Relaxed structures from a DFT study of the etch step (*Si)2(*SiBr)SiBr + H(g) → Si-H-Si, with the radical bridging the two atoms whose bond has parted (H• breaking the Si-Si dimer bond) on Si(100)-(2×1), with one Br on each dimer atom

They can include metastable forms and reference structures, such as a clean host or a free molecule. Learned potentials proposed many of the starting structures, and made any amorphous part.

A slab (Br8H17Si56, net moment 1 μB), relaxed in r2SCAN+rVV10 with the first 32 atoms held:
81
Lattice="10.8715 0 0 0 10.8715 0 0 0 25" pbc="T T F"
H 0.806 0.806 6.004
H 6.24 0.804 6
H 1.912 1.912 6.004
H 7.349 1.914 6
H 3.524 3.524 6.004
H 8.958 3.522 6
H 4.63 4.63 6.004
H 10.067 4.632 6
H 0.804 6.24 6
H 6.242 6.242 6.004
H 1.914 7.349 6
H 7.348 7.348 6.004
H 3.522 8.958 6
H 8.959 8.959 6.004
H 4.632 10.067 6
H 10.066 10.066 6.004
Si 0 0 6.927
Si 5.436 0 6.927
Si 2.718 2.718 6.927
Si 8.154 2.718 6.927
Si 0 5.436 6.927
Si 5.436 5.436 6.927
Si 2.718 8.154 6.927
Si 8.154 8.154 6.927
Si 4.077 1.359 8.286
Si 9.513 1.359 8.286
Si 1.359 4.077 8.286
Si 6.795 4.077 8.286
Si 4.077 6.795 8.286
Si 9.513 6.795 8.286
Si 1.359 9.513 8.286
Si 6.795 9.513 8.286
Si 8.132 0.022 9.642
Si 5.458 2.696 9.642
Si 10.85 2.74 9.642
Si 8.176 5.414 9.643
Si 2.696 5.457 9.642
Si 0.022 8.132 9.642
Si 5.414 8.175 9.642
Si 2.74 10.85 9.642
Si 1.359 1.359 10.921
Si 4.077 4.077 10.921
Si 6.795 6.795 10.921
Si 9.513 9.513 10.921
Si 6.795 1.359 11.077
Si 9.513 4.077 11.077
Si 1.359 6.795 11.077
Si 4.077 9.512 11.077
Si 0 0 12.243
Si 2.718 2.717 12.242
Si 5.436 5.436 12.243
Si 8.154 8.154 12.243
Si 5.436 0 12.475
Si 8.154 2.718 12.475
Si 0 5.435 12.474
Si 2.718 8.153 12.475
Si 9.578 1.293 13.724
Si 4.011 1.424 13.723
Si 1.425 4.011 13.724
Si 6.729 4.142 13.724
Si 4.143 6.729 13.725
Si 9.447 6.86 13.723
Si 6.861 9.447 13.724
Si 1.294 9.578 13.724
Si 2.214 0.504 14.933
Si 0.505 2.212 14.933
Si 4.931 3.221 14.933
Si 3.223 4.93 14.933
Si 7.649 5.94 14.933
Si 5.941 7.648 14.934
Si 10.367 8.658 14.933
Si 8.659 10.366 14.934
Br 8.143 0.011 17.031
Br 5.447 2.703 17.03
Br 10.861 2.728 17.031
Br 2.706 5.445 17.031
Br 8.168 5.424 17.03
Br 0.012 8.14 17.03
Br 5.426 8.166 17.031
Br 2.731 10.859 17.03
H 5.437 5.433 18.665

A slab (Br8H17Si56, net moment 1 μB), relaxed in r2SCAN+rVV10 with the first 32 atoms held:
81
Lattice="10.8715 0 0 0 10.8715 0 0 0 25" pbc="T T F"
H 0.806 0.806 6.004
H 6.24 0.804 6
H 1.912 1.912 6.004
H 7.349 1.914 6
H 3.524 3.524 6.004
H 8.958 3.522 6
H 4.63 4.63 6.004
H 10.067 4.632 6
H 0.804 6.24 6
H 6.242 6.242 6.004
H 1.914 7.349 6
H 7.348 7.348 6.004
H 3.522 8.958 6
H 8.959 8.959 6.004
H 4.632 10.067 6
H 10.066 10.066 6.004
Si 0 0 6.927
Si 5.436 0 6.927
Si 2.718 2.718 6.927
Si 8.154 2.718 6.927
Si 0 5.436 6.927
Si 5.436 5.436 6.927
Si 2.718 8.154 6.927
Si 8.154 8.154 6.927
Si 4.077 1.359 8.286
Si 9.513 1.359 8.286
Si 1.359 4.077 8.286
Si 6.795 4.077 8.286
Si 4.077 6.795 8.286
Si 9.513 6.795 8.286
Si 1.359 9.513 8.286
Si 6.795 9.513 8.286
Si 8.136 0.021 9.639
Si 5.46 2.698 9.644
Si 10.845 2.74 9.649
Si 8.175 5.412 9.646
Si 2.697 5.454 9.64
Si 0.022 8.132 9.642
Si 5.416 8.169 9.639
Si 2.735 10.86 9.641
Si 1.358 1.366 10.933
Si 4.08 4.081 10.924
Si 6.796 6.792 10.927
Si 9.515 9.515 10.921
Si 6.808 1.363 11.071
Si 9.498 4.07 11.091
Si 1.357 6.787 11.072
Si 4.077 9.515 11.055
Si 10.863 0.008 12.247
Si 8.16 8.15 12.242
Si 2.735 2.724 12.255
Si 5.428 5.441 12.257
Si 2.711 8.169 12.446
Si 5.46 10.855 12.443
Si 8.124 2.723 12.512
Si 0.002 5.423 12.475
Si 9.586 1.307 13.744
Si 4.015 1.363 13.681
Si 1.445 4.024 13.739
Si 4.162 6.797 13.704
Si 9.422 6.824 13.717
Si 1.268 9.549 13.708
Si 6.884 9.458 13.725
Si 6.641 4.117 13.764
Si 2.218 0.46 14.899
Si 0.541 2.206 14.939
Si 3.212 5.05 14.926
Si 7.617 5.92 14.946
Si 5.959 7.673 14.938
Si 10.355 8.624 14.922
Si 8.684 10.361 14.943
Si 4.666 3.119 15.133
H 3.334 2.757 15.841
Br 5.916 2.736 16.946
Br 0.031 2.706 17.043
Br 8.256 5.543 17.037
Br 2.691 5.57 17.019
Br 0.069 8.182 17.016
Br 5.437 8.175 17.035
Br 2.816 10.868 16.989
Br 8.215 10.787 17.07

A slab (Br8H17Si56), relaxed in r2SCAN+rVV10 with the first 32 atoms held:
81
Lattice="10.8715 0 0 0 10.8715 0 0 0 25" pbc="T T F"
H 0.806 0.806 6.004
H 6.24 0.804 6
H 1.912 1.912 6.004
H 7.349 1.914 6
H 3.524 3.524 6.004
H 8.958 3.522 6
H 4.63 4.63 6.004
H 10.067 4.632 6
H 0.804 6.24 6
H 6.242 6.242 6.004
H 1.914 7.349 6
H 7.348 7.348 6.004
H 3.522 8.958 6
H 8.959 8.959 6.004
H 4.632 10.067 6
H 10.066 10.066 6.004
Si 0 0 6.927
Si 5.436 0 6.927
Si 2.718 2.718 6.927
Si 8.154 2.718 6.927
Si 0 5.436 6.927
Si 5.436 5.436 6.927
Si 2.718 8.154 6.927
Si 8.154 8.154 6.927
Si 4.077 1.359 8.286
Si 9.513 1.359 8.286
Si 1.359 4.077 8.286
Si 6.795 4.077 8.286
Si 4.077 6.795 8.286
Si 9.513 6.795 8.286
Si 1.359 9.513 8.286
Si 6.795 9.513 8.286
Si 8.133 0.021 9.641
Si 5.459 2.695 9.641
Si 10.863 2.735 9.635
Si 8.162 5.419 9.636
Si 2.695 5.459 9.641
Si 0.021 8.133 9.641
Si 5.419 8.162 9.635
Si 2.735 10.863 9.636
Si 1.372 1.372 10.944
Si 4.077 4.077 10.922
Si 6.782 6.782 10.944
Si 9.513 9.513 10.924
Si 9.513 4.077 11.041
Si 4.077 9.512 11.041
Si 6.795 1.359 11.077
Si 1.359 6.795 11.077
Si 0.005 0.005 12.236
Si 8.149 8.149 12.236
Si 2.736 2.737 12.266
Si 5.417 5.417 12.266
Si 8.183 2.713 12.443
Si 10.842 5.44 12.443
Si 2.713 8.183 12.443
Si 5.44 10.842 12.443
Si 9.584 1.291 13.715
Si 3.998 1.351 13.702
Si 1.35 3.998 13.702
Si 6.803 4.155 13.702
Si 4.156 6.803 13.702
Si 9.442 6.862 13.714
Si 6.863 9.441 13.715
Si 1.291 9.583 13.715
Si 2.196 0.495 14.935
Si 0.496 2.196 14.935
Si 5.24 2.913 14.897
Si 2.914 5.24 14.897
Si 7.658 5.958 14.935
Si 5.958 7.658 14.935
Si 10.365 8.66 14.906
Si 8.661 10.364 14.907
H 4.079 4.075 14.99
Br 5.575 2.579 17.044
Br 10.856 2.731 17.034
Br 8.169 5.421 17.034
Br 2.587 5.567 17.046
Br 5.422 8.169 17.034
Br 10.853 8.172 17.022
Br 8.177 10.848 17.024
Br 2.733 10.856 17.034

A slab (Br8H17Si56), relaxed in r2SCAN+rVV10 with the first 32 atoms held:
81
Lattice="10.8715 0 0 0 10.8715 0 0 0 25" pbc="T T F"
H 0.806 0.806 6.004
H 6.24 0.804 6
H 1.912 1.912 6.004
H 7.349 1.914 6
H 3.524 3.524 6.004
H 8.958 3.522 6
H 4.63 4.63 6.004
H 10.067 4.632 6
H 0.804 6.24 6
H 6.242 6.242 6.004
H 1.914 7.349 6
H 7.348 7.348 6.004
H 3.522 8.958 6
H 8.959 8.959 6.004
H 4.632 10.067 6
H 10.066 10.066 6.004
Si 0 0 6.927
Si 5.436 0 6.927
Si 2.718 2.718 6.927
Si 8.154 2.718 6.927
Si 0 5.436 6.927
Si 5.436 5.436 6.927
Si 2.718 8.154 6.927
Si 8.154 8.154 6.927
Si 4.077 1.359 8.286
Si 9.513 1.359 8.286
Si 1.359 4.077 8.286
Si 6.795 4.077 8.286
Si 4.077 6.795 8.286
Si 9.513 6.795 8.286
Si 1.359 9.513 8.286
Si 6.795 9.513 8.286
Si 8.137 0.016 9.647
Si 5.467 2.687 9.636
Si 10.859 2.729 9.631
Si 8.161 5.419 9.64
Si 2.689 5.464 9.632
Si 0.012 8.142 9.642
Si 5.425 8.166 9.632
Si 2.735 10.864 9.64
Si 1.357 1.366 10.943
Si 4.078 4.075 10.887
Si 6.787 6.796 10.943
Si 9.5 4.052 11.039
Si 4.101 9.526 11.039
Si 9.511 9.514 10.95
Si 6.799 1.354 11.082
Si 1.351 6.803 11.063
Si 2.732 2.742 12.216
Si 5.412 5.421 12.216
Si 10.87 0.013 12.264
Si 8.141 8.155 12.264
Si 10.836 5.425 12.406
Si 2.728 8.189 12.406
Si 8.175 2.689 12.471
Si 5.464 10.85 12.47
Si 1.367 3.993 13.644
Si 4.16 6.786 13.644
Si 3.968 1.379 13.663
Si 6.775 4.185 13.664
Si 9.441 6.826 13.7
Si 1.327 9.584 13.7
Si 9.574 1.267 13.788
Si 6.886 9.451 13.788
Si 2.192 0.519 14.923
Si 0.51 2.226 14.913
Si 5.353 2.8 14.851
Si 2.679 5.474 14.854
Si 7.634 5.961 14.923
Si 5.927 7.644 14.913
Si 10.455 8.57 14.866
Si 8.76 10.265 14.99
H 1.951 6.201 15.918
Br 3.996 4.158 16.334
Br 6.409 1.743 16.46
Br 0.209 7.943 16.925
Br 2.773 0.099 17.036
Br 0.068 2.909 16.998
Br 8.054 5.381 17.037
Br 5.245 8.086 16.997
Br 8.605 10.421 17.225

A slab (Br8H17Si56, net moment 1 μB), relaxed in r2SCAN+rVV10 with the first 32 atoms held:
81
Lattice="10.8715 0 0 0 10.8715 0 0 0 25" pbc="T T F"
H 0.806 0.806 6.004
H 6.24 0.804 6
H 1.912 1.912 6.004
H 7.349 1.914 6
H 3.524 3.524 6.004
H 8.958 3.522 6
H 4.63 4.63 6.004
H 10.067 4.632 6
H 0.804 6.24 6
H 6.242 6.242 6.004
H 1.914 7.349 6
H 7.348 7.348 6.004
H 3.522 8.958 6
H 8.959 8.959 6.004
H 4.632 10.067 6
H 10.066 10.066 6.004
Si 0 0 6.927
Si 5.436 0 6.927
Si 2.718 2.718 6.927
Si 8.154 2.718 6.927
Si 0 5.436 6.927
Si 5.436 5.436 6.927
Si 2.718 8.154 6.927
Si 8.154 8.154 6.927
Si 4.077 1.359 8.286
Si 9.513 1.359 8.286
Si 1.359 4.077 8.286
Si 6.795 4.077 8.286
Si 4.077 6.795 8.286
Si 9.513 6.795 8.286
Si 1.359 9.513 8.286
Si 6.795 9.513 8.286
Si 8.132 0.021 9.648
Si 5.461 2.693 9.642
Si 10.86 2.734 9.638
Si 8.162 5.419 9.642
Si 2.693 5.461 9.645
Si 0.019 8.134 9.642
Si 5.42 8.166 9.638
Si 2.734 10.863 9.642
Si 1.367 1.373 10.948
Si 4.079 4.074 10.915
Si 6.78 6.786 10.948
Si 9.513 9.512 10.931
Si 9.507 4.068 11.043
Si 4.085 9.518 11.043
Si 6.794 1.359 11.085
Si 1.353 6.801 11.078
Si 0.004 -0.001 12.258
Si 2.745 2.737 12.27
Si 5.418 5.409 12.271
Si 8.154 8.15 12.258
Si 10.845 5.419 12.441
Si 2.734 8.18 12.441
Si 8.175 2.716 12.464
Si 5.437 10.85 12.464
Si 9.574 1.286 13.742
Si 4.013 1.392 13.723
Si 1.403 4.019 13.704
Si 6.762 4.14 13.723
Si 4.134 6.749 13.704
Si 9.446 6.841 13.73
Si 6.867 9.45 13.742
Si 1.312 9.579 13.73
Si 0.491 2.234 14.934
Si 5.919 7.662 14.934
Si 10.395 8.63 14.926
Si 2.199 0.522 14.953
Si 5.153 3 14.952
Si 2.555 5.598 14.999
Si 7.631 5.955 14.954
Si 8.69 10.334 14.959
H 1.524 6.628 15.286
Br 5.907 2.248 16.887
Br 10.801 2.834 16.999
Br 3.234 4.918 17.011
Br 0.042 8.112 17.034
Br 5.319 8.222 17
Br 2.681 0.085 17.077
Br 8.071 5.474 17.078
Br 8.34 10.681 17.128
